Relaxed crystal structures

Ba4Cd (I4/mmm), relaxed in r2SCAN:
{"group": "I4/mmm", "cell": {"a": 4.321, "c": 29.71}, "sites": [["Ba", "4e", 0, 0, 0.1897], ["Ba", "4e", 0, 0, 0.4334], ["Cd", "2a", 0, 0, 0]]}

Ba4Zn (I4/mmm), relaxed in r2SCAN:
{"group": "I4/mmm", "cell": {"a": 4.232, "c": 29.337}, "sites": [["Ba", "4e", 0, 0, 0.1901], ["Ba", "4e", 0, 0, 0.4352], ["Zn", "2a", 0, 0, 0]]}

HgCd2 (I4/mmm), relaxed in r2SCAN:
{"group": "I4/mmm", "cell": {"a": 3.984, "c": 8.624}, "sites": [["Hg", "2a", 0, 0, 0], ["Cd", "4e", 0, 0, 0.3338]]}
